Relaxed structures: P63/mmc Zn(10-10) on Pnma CuSbS2(001)

7 cells of Zn(10-10) on 4 of CuSbS2(001), with [2-42-3] along [1-10]; the film is strained by +4.7% and +0.1% in the plane and −1.8% along its normal. The learned potential PET-MAD placed the film on the substrate, for up to three pairs of terminations. DFT then relaxed up to 6 Å on each side of the interface, with the rest of the substrate held and the rest of the film rigid, and the same atoms of each slab alone.

The interface (Cu32S64Sb32Zn84), relaxed in r2SCAN+rVV10:
212
Lattice="3.7688 6.0424 0 -11.3064 6.0424 0 0 0 53.76" pbc="T T F"
Sb -6.59 4.495 6.502
Sb -2.821 4.495 6.502
Sb 0.948 4.495 6.502
Sb -6.59 10.537 6.502
S -10.359 6.824 6.881
S -6.591 6.824 6.881
S -2.822 6.824 6.881
S 0.947 6.824 6.881
Cu -0.935 1.495 7.949
Cu -8.473 7.538 7.949
Cu -4.704 7.538 7.949
Cu -0.935 7.538 7.949
S -4.707 3.757 8.079
S -0.938 3.757 8.079
S -8.476 9.799 8.079
S -4.707 9.799 8.079
S -0.946 0.765 10.115
S -8.484 6.808 10.115
S -4.715 6.808 10.115
S -0.946 6.808 10.115
Cu -4.712 4.528 10.213
Cu -0.943 4.528 10.213
Cu 2.826 4.528 10.213
Cu -4.712 10.571 10.213
S -6.595 3.773 11.272
S -2.827 3.774 11.272
S 0.942 3.774 11.272
S -6.595 9.816 11.272
Sb -10.364 7.412 11.757
Sb -6.595 7.412 11.757
Sb -2.827 7.413 11.757
Sb 0.942 7.413 11.757
Sb -8.48 4.672 13.59
Sb -4.711 4.672 13.59
Sb -0.942 4.672 13.59
Sb 2.827 4.672 13.59
S -0.942 2.269 14.074
S -8.48 8.311 14.074
S -4.711 8.311 14.074
S -0.942 8.311 14.074
Cu -2.827 1.515 15.157
Cu 0.942 1.515 15.157
S -6.595 5.284 15.244
S -2.827 5.284 15.244
S 0.942 5.284 15.244
Cu -6.595 7.557 15.157
Cu -2.827 7.557 15.157
S -6.595 11.327 15.244
S -2.827 2.263 17.31
S 0.942 2.263 17.31
S -6.595 8.305 17.31
S -2.827 8.305 17.31
Cu -6.595 4.536 17.396
Cu -2.827 4.536 17.396
Cu 0.942 4.536 17.396
Cu -6.595 10.579 17.396
S -8.48 5.29 18.48
S -4.711 5.29 18.48
S -0.942 5.29 18.48
S 2.827 5.29 18.48
Sb -0.942 1.651 18.964
Sb -8.48 7.694 18.964
Sb -4.711 7.694 18.964
Sb -0.942 7.694 18.964
Sb -6.595 4.391 20.797
Sb -2.827 4.391 20.797
Sb 0.942 4.391 20.797
Sb -6.595 10.434 20.797
S -10.364 6.795 21.281
S -6.595 6.795 21.281
S -2.827 6.795 21.281
S 0.942 6.795 21.281
Cu -0.942 1.506 22.365
Cu -8.48 7.549 22.365
Cu -4.711 7.549 22.365
Cu -0.942 7.549 22.365
S -4.711 3.78 22.451
S -0.942 3.78 22.451
S -8.48 9.822 22.451
S -4.711 9.822 22.451
S -0.942 0.758 24.518
S -8.48 6.801 24.518
S -4.711 6.801 24.518
S -0.942 6.801 24.518
Cu -4.711 4.527 24.604
Cu -0.942 4.528 24.604
Cu -8.48 10.57 24.604
Cu -4.711 10.57 24.604
S -6.595 3.773 25.687
S -2.827 3.774 25.687
S 0.942 3.774 25.687
S -6.595 9.816 25.687
Sb -10.364 7.412 26.172
Sb -6.595 7.412 26.172
Sb -2.827 7.413 26.172
Sb 0.942 7.413 26.172
Sb -8.48 4.672 28.005
Sb -4.711 4.672 28.005
Sb -0.942 4.672 28.005
Sb 2.827 4.672 28.005
S -0.942 2.269 28.489
S -8.48 8.311 28.489
S -4.711 8.311 28.489
S -0.942 8.311 28.489
Cu -2.824 1.513 29.525
Cu -10.361 7.551 29.526
Cu -6.592 7.57 29.6
Cu -2.814 7.572 29.578
S -6.606 11.332 29.643
S -6.593 5.288 29.658
S -2.835 5.296 29.669
S 0.958 5.295 29.666
S -2.834 2.343 31.603
S 1.038 2.354 31.598
S -6.495 8.314 31.724
S -2.983 8.273 31.71
Cu -6.586 4.483 31.804
Cu -6.603 10.547 31.77
Cu -2.881 4.595 31.89
Cu 1.059 4.601 31.867
S -8.483 5.295 32.785
S -0.91 5.255 32.853
S -4.787 5.111 33.041
S 2.949 5.325 32.974
Sb -1.066 7.702 33.016
Sb -0.841 1.725 33.086
Sb -8.329 7.709 33.309
Sb -5.008 7.476 33.977
Zn -8.334 4.787 35.083
Zn -5.288 4.543 35.336
Zn -0.836 5.106 35.263
Zn -7.791 11.525 35.429
Zn -0.401 2.435 35.619
Zn -1.038 7.873 35.647
Zn -6.846 6.783 35.868
Zn -3.436 8.817 36.038
Zn -2.829 3.508 36.085
Zn 1.411 4.197 36.141
Zn -3.129 6.13 36.053
Zn 1.285 6.831 36.13
Zn -9.466 7.124 36.147
Zn -7.692 9.134 36.477
Zn -6.184 10.984 37.623
Zn -5.391 5.763 37.712
Zn -5.641 8.397 37.691
Zn -0.243 1.087 37.814
Zn -5.081 3.182 37.792
Zn -0.619 3.817 37.848
Zn -0.905 6.457 37.807
Zn -8.075 6.681 38.403
Zn -3.355 7.443 38.428
Zn -2.684 2.157 38.471
Zn -7.576 4.075 38.48
Zn -2.991 4.805 38.472
Zn 1.57 5.518 38.5
Zn -9.462 8.933 38.483
Zn -6.597 9.533 39.905
Zn -5.421 4.411 40.043
Zn -10.97 5.982 39.982
Zn -5.941 7.007 40.01
Zn -1.221 7.819 40.044
Zn -0.241 2.53 40.064
Zn -0.707 5.193 40.07
Zn -2.797 3.486 40.752
Zn 2.048 4.349 40.752
Zn -8.181 5.212 40.752
Zn -3.336 6.076 40.752
Zn 1.51 6.939 40.752
Zn -8.72 7.802 40.752
Zn -3.874 8.665 40.752
Zn 0.164 1.328 42.241
Zn -5.22 3.054 42.241
Zn -0.374 3.918 42.241
Zn -5.758 5.644 42.241
Zn -0.913 6.507 42.241
Zn -6.297 8.234 42.241
Zn -6.835 10.823 42.241
Zn -2.538 2.189 42.911
Zn -3.077 4.779 42.911
Zn 1.769 5.642 42.911
Zn -8.461 6.505 42.911
Zn -3.615 7.369 42.911
Zn -8.999 9.095 42.911
Zn -4.153 9.958 42.911
Zn -0.098 2.628 44.566
Zn -5.482 4.354 44.566
Zn -0.636 5.218 44.566
Zn -10.866 6.081 44.566
Zn -6.02 6.944 44.566
Zn -1.175 7.807 44.566
Zn -6.559 9.534 44.566
Zn -2.782 3.488 45.092
Zn 2.064 4.351 45.092
Zn -8.166 5.215 45.092
Zn -3.32 6.078 45.092
Zn 1.525 6.941 45.092
Zn -8.704 7.804 45.092
Zn -3.859 8.667 45.092
Zn 0.151 1.328 46.955
Zn -5.233 3.054 46.955
Zn -0.387 3.917 46.955
Zn -5.771 5.644 46.955
Zn -0.925 6.507 46.955
Zn -6.309 8.233 46.955
Zn -6.848 10.823 46.955
Zn -2.553 2.186 47.353
Zn -3.091 4.776 47.353
Zn 1.755 5.639 47.353
Zn -8.475 6.502 47.353
Zn -3.629 7.366 47.353
Zn -9.013 9.092 47.353
Zn -4.168 9.955 47.353

The strained slab of P63/mmc Zn(10-10) alone (Zn84), relaxed in r2SCAN+rVV10:
84
Lattice="3.7688 6.0424 0 -11.3064 6.0424 0 0 0 25.6" pbc="T T F"
Zn -0.436 2.591 7.02
Zn -5.833 4.317 7.03
Zn -0.974 5.182 7.022
Zn -11.208 6.041 7.022
Zn -6.374 6.904 7.03
Zn -1.521 7.771 7.027
Zn -6.908 9.493 7.026
Zn -3.018 3.456 7.11
Zn 1.818 4.32 7.106
Zn -8.418 5.179 7.108
Zn -3.56 6.043 7.11
Zn 1.286 6.91 7.107
Zn -8.955 7.771 7.107
Zn -4.106 8.632 7.111
Zn 0.63 1.428 9.194
Zn -4.745 3.158 9.192
Zn 0.095 4.019 9.194
Zn -5.283 5.747 9.193
Zn -0.439 6.609 9.192
Zn -5.827 8.335 9.194
Zn -6.368 10.923 9.195
Zn -2.195 2.278 9.559
Zn -2.732 4.869 9.558
Zn 2.109 5.731 9.558
Zn -8.127 6.595 9.56
Zn -3.273 7.46 9.562
Zn -8.662 9.184 9.558
Zn -3.815 10.049 9.559
Zn -0.179 2.624 11.312
Zn -5.565 4.349 11.309
Zn -0.718 5.214 11.31
Zn -10.949 6.076 11.311
Zn -6.102 6.939 11.309
Zn -1.251 7.804 11.31
Zn -6.643 9.528 11.311
Zn -2.767 3.506 11.97
Zn 2.079 4.369 11.97
Zn -8.151 5.232 11.97
Zn -3.305 6.095 11.97
Zn 1.541 6.959 11.97
Zn -8.689 7.822 11.97
Zn -3.844 8.685 11.97
Zn 0.195 1.348 13.459
Zn -5.189 3.074 13.459
Zn -0.344 3.937 13.459
Zn -5.728 5.664 13.459
Zn -0.882 6.527 13.459
Zn -6.266 8.254 13.459
Zn -6.805 10.843 13.459
Zn -2.507 2.209 14.129
Zn -3.046 4.799 14.129
Zn 1.8 5.662 14.129
Zn -8.43 6.525 14.129
Zn -3.584 7.388 14.129
Zn -8.968 9.115 14.129
Zn -4.123 9.978 14.129
Zn -0.067 2.648 15.784
Zn -5.451 4.374 15.784
Zn -0.606 5.238 15.784
Zn -10.835 6.101 15.784
Zn -5.99 6.964 15.784
Zn -1.144 7.827 15.784
Zn -6.528 9.554 15.784
Zn -2.751 3.508 16.31
Zn 2.094 4.371 16.31
Zn -8.135 5.234 16.31
Zn -3.29 6.098 16.31
Zn 1.556 6.961 16.31
Zn -8.674 7.824 16.31
Zn -3.828 8.687 16.31
Zn 0.182 1.347 18.173
Zn -5.202 3.074 18.173
Zn -0.356 3.937 18.173
Zn -5.74 5.663 18.173
Zn -0.895 6.527 18.173
Zn -6.279 8.253 18.173
Zn -6.817 10.843 18.173
Zn -2.522 2.206 18.571
Zn -3.06 4.796 18.571
Zn 1.785 5.659 18.571
Zn -8.444 6.522 18.571
Zn -3.599 7.386 18.571
Zn -8.983 9.112 18.571
Zn -4.137 9.975 18.571

The interface (Cu32S64Sb32Zn84), relaxed in r2SCAN+rVV10:
212
Lattice="3.7688 6.0424 0 -11.3064 6.0424 0 0 0 53.76" pbc="T T F"
S -2.828 2.344 6.626
S 0.941 2.344 6.626
S -6.596 8.387 6.626
S -2.828 8.387 6.626
Cu -6.593 4.447 7.292
Cu -2.824 4.447 7.292
Cu 0.945 4.448 7.292
Cu -6.593 10.49 7.292
S -8.477 5.472 7.718
S -4.709 5.472 7.718
S -0.94 5.472 7.718
S 2.829 5.472 7.718
Sb -0.942 1.809 8.269
Sb -8.48 7.851 8.269
Sb -4.711 7.851 8.269
Sb -0.942 7.851 8.269
Sb -6.598 4.441 10.251
Sb -2.829 4.441 10.251
Sb 0.94 4.441 10.251
Sb -6.598 10.484 10.251
S -10.364 6.83 10.711
S -6.596 6.83 10.711
S -2.827 6.83 10.711
S 0.942 6.83 10.711
Cu -0.942 1.506 11.777
Cu -8.48 7.549 11.777
Cu -4.711 7.549 11.777
Cu -0.942 7.549 11.777
S -4.711 3.78 11.863
S -0.942 3.78 11.863
S -8.48 9.822 11.863
S -4.711 9.822 11.863
S -0.942 0.758 13.93
S -8.48 6.801 13.93
S -4.711 6.801 13.93
S -0.942 6.801 13.93
Cu -4.711 4.527 14.016
Cu -0.942 4.528 14.016
Cu -8.48 10.57 14.016
Cu -4.711 10.57 14.016
S -6.595 3.773 15.1
S -2.827 3.774 15.1
S 0.942 3.774 15.1
S -6.595 9.816 15.1
Sb -10.364 7.412 15.584
Sb -6.595 7.412 15.584
Sb -2.827 7.413 15.584
Sb 0.942 7.413 15.584
Sb -8.48 4.672 17.417
Sb -4.711 4.672 17.417
Sb -0.942 4.672 17.417
Sb 2.827 4.672 17.417
S -0.942 2.269 17.901
S -8.48 8.311 17.901
S -4.711 8.311 17.901
S -0.942 8.311 17.901
Cu -2.827 1.515 18.985
Cu 0.942 1.515 18.985
Cu -6.595 7.557 18.985
Cu -2.827 7.557 18.985
S -6.595 5.284 19.071
S -2.827 5.284 19.071
S 0.942 5.284 19.071
S -6.595 11.327 19.071
S -2.827 2.263 21.137
S 0.942 2.263 21.137
S -6.595 8.305 21.137
S -2.827 8.305 21.137
Cu -6.595 4.536 21.224
Cu -2.827 4.536 21.224
Cu 0.942 4.536 21.224
Cu -6.595 10.579 21.224
S -8.48 5.29 22.307
S -4.711 5.29 22.307
S -0.942 5.29 22.307
S 2.827 5.29 22.307
Sb -0.942 1.651 22.791
Sb -8.48 7.694 22.791
Sb -4.711 7.694 22.791
Sb -0.942 7.694 22.791
Sb -6.595 4.391 24.625
Sb -2.827 4.391 24.625
Sb 0.942 4.391 24.625
Sb -6.595 10.434 24.625
S -10.364 6.795 25.109
S -6.595 6.795 25.109
S -2.827 6.795 25.109
S 0.942 6.795 25.109
Cu -0.942 1.506 26.192
Cu -8.48 7.549 26.192
Cu -4.711 7.549 26.192
Cu -0.942 7.549 26.192
S -4.711 3.78 26.278
S -0.942 3.78 26.278
S -8.48 9.822 26.278
S -4.711 9.822 26.278
S -0.942 0.758 28.345
S -8.48 6.801 28.345
S -4.711 6.801 28.345
S -0.942 6.801 28.345
Cu -4.711 4.527 28.431
Cu -0.942 4.528 28.431
Cu -8.48 10.57 28.431
Cu -4.711 10.57 28.431
S -2.815 3.759 29.439
S -6.594 9.805 29.422
S -6.603 3.781 29.451
S 0.955 3.775 29.477
Sb -10.375 7.425 30.001
Sb -6.606 7.439 29.995
Sb 0.934 7.417 30.008
Sb -2.823 7.454 29.988
Sb -4.647 4.795 31.63
Sb -0.864 4.755 31.67
Sb -8.494 4.811 31.787
Sb -8.322 10.75 31.795
S -0.918 2.369 32.289
S -8.461 8.403 32.448
S -0.868 8.462 32.362
S -4.751 8.485 32.511
S 0.999 5.377 33.334
S -6.528 5.452 33.279
S -2.831 5.554 33.26
Cu -2.72 1.708 33.575
S -10.24 5.534 33.578
Cu -2.746 7.919 33.629
Cu 0.791 1.82 33.746
Cu -6.646 7.888 33.889
Zn -6.129 3.945 35.307
Zn -4.491 8.366 35.345
Zn 0.88 3.727 35.41
Zn -3.617 3.021 35.503
Zn -8.712 5.028 35.529
Zn -4.001 5.603 35.479
Zn -8.801 7.706 35.467
Zn 0.532 6.469 35.65
Zn -1.065 2.031 35.744
Zn -1.978 7.401 36.007
Zn -1.49 4.71 36.082
Zn -6.445 6.58 36.072
Zn -6.864 9.319 36.051
Zn 2.96 5.481 36.305
Zn -8.765 6.362 37.705
Zn -4.22 7.025 37.696
Zn -9.09 9.029 37.714
Zn -4.529 9.664 37.676
Zn -3.768 4.332 37.773
Zn 0.667 5.132 37.812
Zn 0.188 7.761 37.901
Zn -0.099 1.09 38.223
Zn -1.211 3.35 38.315
Zn -7 10.632 38.348
Zn -6.269 5.291 38.359
Zn -1.775 6.069 38.422
Zn -6.674 7.942 38.426
Zn -2.164 8.762 38.373
Zn 1.527 4.03 39.944
Zn -8.65 4.923 39.946
Zn 1.184 6.607 39.933
Zn -9.21 7.531 39.95
Zn -3.288 3.142 40.019
Zn -3.923 5.738 39.97
Zn -4.426 8.337 39.988
Zn -0.625 2.292 40.679
Zn -6.009 4.019 40.679
Zn -1.163 4.882 40.679
Zn -6.547 6.608 40.679
Zn -1.702 7.472 40.679
Zn -7.086 9.198 40.679
Zn -7.624 11.787 40.679
Zn -3.048 1.861 42.168
Zn -3.586 4.45 42.168
Zn 1.259 5.314 42.168
Zn -8.97 6.177 42.168
Zn -4.125 7.04 42.168
Zn -9.508 8.766 42.168
Zn -4.663 9.63 42.168
Zn -0.366 0.996 42.837
Zn -0.904 3.585 42.837
Zn -6.288 5.312 42.837
Zn -1.443 6.175 42.837
Zn -6.827 7.901 42.837
Zn -1.981 8.764 42.837
Zn -7.365 10.491 42.837
Zn -3.309 3.161 44.493
Zn 1.536 4.024 44.493
Zn -8.693 4.887 44.493
Zn -3.848 5.75 44.493
Zn 0.998 6.614 44.493
Zn -9.232 7.477 44.493
Zn -4.386 8.34 44.493
Zn -0.61 2.295 45.019
Zn -5.994 4.021 45.019
Zn -1.148 4.884 45.019
Zn -6.532 6.611 45.019
Zn -1.686 7.474 45.019
Zn -7.07 9.2 45.019
Zn -7.609 11.79 45.019
Zn -3.06 1.86 46.882
Zn -3.599 4.45 46.882
Zn 1.247 5.313 46.882
Zn -8.983 6.176 46.882
Zn -4.137 7.039 46.882
Zn -9.521 8.766 46.882
Zn -4.675 9.629 46.882
Zn -0.38 0.993 47.28
Zn -0.919 3.582 47.28
Zn -6.303 5.309 47.28
Zn -1.457 6.172 47.28
Zn -6.841 7.898 47.28
Zn -1.995 8.762 47.28
Zn -7.379 10.488 47.28
